Relaxed structures: Cmcm CaSO4(100) on R-3m Sb2Te2Se(0001)

2 cells of CaSO4(100) on 6 of Sb2Te2Se(0001), with [001] along [10-10]; the film is strained by +4.3% and +1.9% in the plane and −0.8% along its normal. The learned potential PET-MAD placed the film on the substrate, for up to three pairs of terminations. DFT then relaxed up to 6 Å on each side of the interface, with the rest of the substrate held and the rest of the film rigid, and the same atoms of each slab alone.

The interface (24 Ca, 96 O, 24 S, 36 Sb, 18 Se and 36 Te atoms), relaxed in r2SCAN+rVV10:
234
Lattice="0 7.273 0 -12.5972 0 0 0 0 64" pbc="T T F"
Te -10.493 3.635 7.294
Te -6.294 3.635 7.294
Te -2.095 3.635 7.294
Te -12.592 7.272 7.294
Te -8.393 7.272 7.294
Te -4.194 7.272 7.294
Sb -10.494 1.214 9.018
Sb -6.295 1.214 9.018
Sb -2.096 1.214 9.018
Sb -12.594 4.85 9.018
Sb -8.395 4.85 9.018
Sb -4.195 4.85 9.018
Se -12.591 2.427 10.814
Se -8.392 2.427 10.814
Se -4.193 2.427 10.814
Se -10.492 6.063 10.814
Se -6.293 6.063 10.814
Se -2.094 6.063 10.814
Sb -8.398 0 12.608
Sb -4.199 0 12.608
Sb 0 0 12.608
Sb -10.498 3.636 12.608
Sb -6.299 3.636 12.608
Sb -2.099 3.636 12.608
Te -10.498 1.212 14.342
Te -6.299 1.212 14.342
Te -2.099 1.212 14.342
Te -8.398 4.849 14.342
Te -4.199 4.849 14.342
Te 0 4.849 14.342
Te -8.398 2.424 17.451
Te -4.199 2.424 17.451
Te 0 2.424 17.451
Te -10.498 6.061 17.451
Te -6.299 6.061 17.451
Te -2.099 6.061 17.451
Sb -8.398 0 19.186
Sb -4.199 0 19.186
Sb 0 0 19.186
Sb -10.498 3.636 19.186
Sb -6.299 3.636 19.186
Sb -2.099 3.636 19.186
Se -10.498 1.212 20.967
Se -6.299 1.212 20.967
Se -2.099 1.212 20.967
Se -8.398 4.849 20.967
Se -4.199 4.849 20.967
Se 0 4.849 20.967
Sb -8.398 2.424 22.748
Sb -4.199 2.424 22.748
Sb 0 2.424 22.748
Sb -10.498 6.061 22.748
Sb -6.299 6.061 22.748
Sb -2.099 6.061 22.748
Te -8.398 0 24.483
Te -4.199 0 24.483
Te 0 0 24.483
Te -10.498 3.636 24.483
Te -6.299 3.636 24.483
Te -2.099 3.636 24.483
Te -10.498 1.212 27.592
Te -6.299 1.212 27.592
Te -2.099 1.212 27.592
Te -8.398 4.849 27.592
Te -4.199 4.849 27.592
Te 0 4.849 27.592
Sb -8.398 2.424 29.326
Sb -4.199 2.424 29.326
Sb 0 2.424 29.326
Sb -10.498 6.061 29.326
Sb -6.299 6.061 29.326
Sb -2.099 6.061 29.326
Se -4.217 0.005 31.098
Se -10.506 3.639 31.094
Se -6.277 3.633 31.113
Se -2.112 3.624 31.14
Se -12.577 7.259 31.122
Se -8.404 7.269 31.128
Sb -10.499 1.194 32.924
Sb -6.293 1.202 32.899
Sb -2.102 1.224 32.898
Sb -12.593 4.848 32.913
Sb -4.198 4.822 32.919
Sb -8.403 4.859 32.892
Te -4.183 2.413 34.603
Te -0.027 2.398 34.635
Te -10.483 6.051 34.604
Te -6.327 6.054 34.631
Te -8.39 2.422 34.653
Te -2.086 6.038 34.657
O -4.63 0.499 37.235
O -10.932 0.657 37.242
O -10.907 4.137 37.236
O -4.608 4.29 37.241
O -2.719 1.747 38.16
O -6.513 3.033 38.169
O -0.213 5.389 38.172
O -9.019 6.675 38.156
S -9.914 0.591 38.295
S -3.615 0.559 38.291
O -8.996 1.768 38.273
O -0.25 3.023 38.257
S -11.922 4.195 38.292
S -5.625 4.228 38.295
O -6.55 5.4 38.262
O -2.698 6.655 38.268
Ca -6.75 0.575 38.387
Ca -0.452 0.573 38.389
Ca -8.789 4.206 38.389
Ca -2.489 4.216 38.388
O -10.66 0.534 39.587
O -4.364 0.611 39.581
O -11.173 4.229 39.583
O -4.878 4.188 39.587
O -7.638 0.558 40.594
O -1.34 0.576 40.595
O -7.9 4.195 40.594
O -1.601 4.213 40.594
Ca -9.935 0.564 41.811
S -6.77 0.563 41.801
Ca -3.637 0.571 41.809
S -0.471 0.57 41.801
O -12.191 1.763 41.815
O -5.896 1.759 41.81
O -9.645 3.006 41.815
O -3.344 3.013 41.809
Ca -11.901 4.205 41.81
S -8.768 4.199 41.801
Ca -5.603 4.201 41.811
S -2.469 4.208 41.801
O -9.644 5.394 41.809
O -3.347 5.401 41.814
O -12.194 6.648 41.809
O -5.891 6.644 41.814
O -7.685 0.565 42.973
O -1.387 0.565 42.973
O -7.853 4.204 42.973
O -1.554 4.204 42.973
O -10.833 0.566 44.058
O -4.534 0.566 44.058
O -11.002 4.201 44.057
O -4.703 4.201 44.057
S -9.936 0.566 45.239
Ca -6.819 0.562 45.238
S -3.637 0.566 45.239
Ca -0.52 0.562 45.238
O -9.043 1.751 45.238
O -2.745 1.751 45.238
O -6.492 3.016 45.238
O -0.193 3.016 45.238
S -11.899 4.202 45.238
Ca -8.718 4.203 45.238
S -5.6 4.202 45.238
Ca -2.419 4.203 45.238
O -6.491 5.386 45.236
O -0.192 5.386 45.236
O -9.045 6.654 45.236
O -2.747 6.654 45.236
O -10.835 0.565 46.418
O -4.536 0.565 46.418
O -11.002 4.204 46.418
O -4.703 4.204 46.418
O -7.684 0.566 47.503
O -1.385 0.566 47.503
O -7.853 4.201 47.502
O -1.554 4.201 47.502
Ca -9.968 0.562 48.682
S -6.787 0.566 48.683
Ca -3.669 0.562 48.682
S -0.488 0.566 48.683
O -12.193 1.751 48.683
O -5.894 1.751 48.683
O -9.641 3.016 48.683
O -3.342 3.016 48.683
Ca -11.867 4.203 48.683
S -8.749 4.202 48.682
Ca -5.568 4.203 48.683
S -2.451 4.202 48.682
O -9.64 5.386 48.681
O -3.341 5.386 48.681
O -12.194 6.654 48.68
O -5.896 6.654 48.68
O -7.685 0.565 49.863
O -1.387 0.565 49.863
O -7.853 4.204 49.862
O -1.554 4.204 49.862
O -10.833 0.566 50.947
O -4.534 0.566 50.947
O -11.002 4.201 50.947
O -4.703 4.201 50.947
S -9.923 0.566 52.121
Ca -6.795 0.564 52.124
S -3.624 0.566 52.121
Ca -0.496 0.564 52.124
O -9.046 1.76 52.114
O -2.748 1.76 52.114
O -6.489 3.007 52.114
O -0.191 3.007 52.114
S -11.912 4.202 52.12
Ca -8.744 4.202 52.124
S -5.613 4.202 52.12
Ca -2.445 4.202 52.124
O -6.49 5.395 52.111
O -0.192 5.395 52.111
O -9.046 6.645 52.11
O -2.747 6.645 52.11
O -10.792 0.563 53.324
O -4.494 0.563 53.324
O -11.041 4.202 53.323
O -4.743 4.202 53.323
O -7.503 0.566 54.358
O -1.205 0.566 54.358
O -8.03 4.202 54.357
O -1.732 4.202 54.357
Ca -9.884 0.567 55.511
Ca -3.586 0.567 55.511
Ca -11.958 4.204 55.511
Ca -5.659 4.204 55.511
S -6.766 0.569 55.659
S -0.467 0.569 55.659
O -12.153 1.752 55.733
O -5.855 1.752 55.733
O -9.681 3.021 55.733
O -3.382 3.021 55.733
S -8.771 4.204 55.657
S -2.473 4.204 55.657
O -9.682 5.387 55.728
O -3.384 5.387 55.728
O -12.153 6.66 55.737
O -5.855 6.66 55.737
O -7.786 0.571 56.707
O -1.487 0.571 56.707
O -7.753 4.207 56.706
O -1.454 4.207 56.706

The strained slab of Cmcm CaSO4(100) alone (24 Ca, 96 O and 24 S atoms), relaxed in r2SCAN+rVV10:
144
Lattice="0 7.273 0 -12.5972 0 0 0 0 33.6" pbc="T T F"
O -10.932 0.557 7.056
O -4.633 0.557 7.055
O -10.911 4.194 7.056
O -4.612 4.194 7.055
O -9.005 1.74 8.034
O -2.707 1.74 8.034
O -6.538 3.009 8.033
O -0.24 3.009 8.033
O -6.538 5.376 8.034
O -0.24 5.376 8.035
O -9.005 6.646 8.032
O -2.707 6.646 8.032
S -9.915 0.556 8.106
S -3.617 0.556 8.106
S -11.927 4.193 8.106
S -5.628 4.193 8.106
Ca -6.732 0.556 8.244
Ca -0.433 0.556 8.244
Ca -8.812 4.193 8.244
Ca -2.513 4.193 8.244
O -10.659 0.555 9.405
O -4.36 0.555 9.405
O -11.183 4.191 9.406
O -4.884 4.192 9.406
O -7.644 0.553 10.436
O -1.346 0.553 10.436
O -7.899 4.192 10.436
O -1.6 4.191 10.436
Ca -9.941 0.554 11.636
S -6.774 0.554 11.641
Ca -3.643 0.554 11.636
S -0.475 0.554 11.641
O -12.196 1.748 11.649
O -5.897 1.748 11.648
O -9.646 2.997 11.648
O -3.347 2.997 11.648
Ca -11.901 4.191 11.636
S -8.769 4.191 11.64
Ca -5.602 4.191 11.636
S -2.471 4.191 11.64
O -9.647 5.384 11.648
O -3.348 5.384 11.648
O -12.195 6.634 11.649
O -5.896 6.634 11.648
O -7.688 0.553 12.813
O -1.389 0.553 12.813
O -7.855 4.192 12.813
O -1.557 4.192 12.813
O -10.836 0.554 13.898
O -4.537 0.554 13.898
O -11.005 4.189 13.897
O -4.706 4.189 13.897
Ca -6.821 0.55 15.077
Ca -0.523 0.55 15.077
S -9.939 0.554 15.078
S -3.64 0.554 15.078
O -9.046 1.739 15.078
O -2.747 1.739 15.078
O -6.494 3.004 15.077
O -0.196 3.004 15.077
S -11.901 4.19 15.077
Ca -8.72 4.191 15.077
S -5.603 4.19 15.077
Ca -2.422 4.191 15.077
O -6.494 5.374 15.076
O -0.195 5.374 15.076
O -9.048 6.643 15.075
O -2.749 6.643 15.075
O -10.837 0.553 16.258
O -4.539 0.553 16.258
O -11.005 4.192 16.257
O -4.706 4.192 16.257
O -7.686 0.554 17.342
O -1.388 0.554 17.342
O -7.855 4.189 17.342
O -1.557 4.189 17.342
Ca -9.971 0.55 18.522
Ca -3.672 0.55 18.522
S -6.789 0.554 18.523
S -0.491 0.554 18.523
O -12.195 1.739 18.522
O -5.897 1.739 18.522
O -9.644 3.004 18.522
O -3.345 3.004 18.522
Ca -11.87 4.191 18.522
S -8.752 4.19 18.522
Ca -5.571 4.191 18.522
S -2.453 4.19 18.522
O -9.643 5.374 18.52
O -3.344 5.374 18.52
O -12.197 6.643 18.52
O -5.899 6.643 18.52
O -7.688 0.553 19.702
O -1.389 0.553 19.702
O -7.855 4.192 19.702
O -1.557 4.192 19.702
O -10.836 0.554 20.787
O -4.537 0.554 20.787
O -11.005 4.189 20.786
O -4.706 4.189 20.786
O -9.048 6.633 21.949
O -2.75 6.633 21.949
S -9.925 0.554 21.96
Ca -6.798 0.552 21.964
S -3.627 0.554 21.96
Ca -0.499 0.552 21.964
O -9.049 1.748 21.953
O -2.75 1.748 21.953
O -6.492 2.996 21.953
O -0.194 2.996 21.953
S -11.915 4.19 21.96
Ca -8.747 4.19 21.963
S -5.616 4.19 21.96
Ca -2.448 4.19 21.963
O -6.493 5.383 21.95
O -0.194 5.383 21.95
O -10.795 0.551 23.163
O -4.496 0.551 23.163
O -11.044 4.19 23.163
O -4.745 4.19 23.163
O -7.506 0.554 24.197
O -1.207 0.554 24.197
O -8.033 4.191 24.196
O -1.734 4.191 24.196
Ca -9.887 0.555 25.35
Ca -3.588 0.555 25.35
Ca -11.96 4.192 25.351
Ca -5.662 4.192 25.351
S -6.769 0.557 25.499
S -0.47 0.557 25.499
S -8.774 4.192 25.496
S -2.475 4.192 25.496
O -12.156 1.74 25.572
O -5.858 1.74 25.572
O -9.683 3.009 25.573
O -3.385 3.009 25.573
O -9.685 5.375 25.568
O -3.386 5.375 25.568
O -12.156 6.648 25.576
O -5.857 6.648 25.576
O -7.788 0.559 26.547
O -1.49 0.559 26.547
O -7.755 4.195 26.545
O -1.457 4.195 26.545
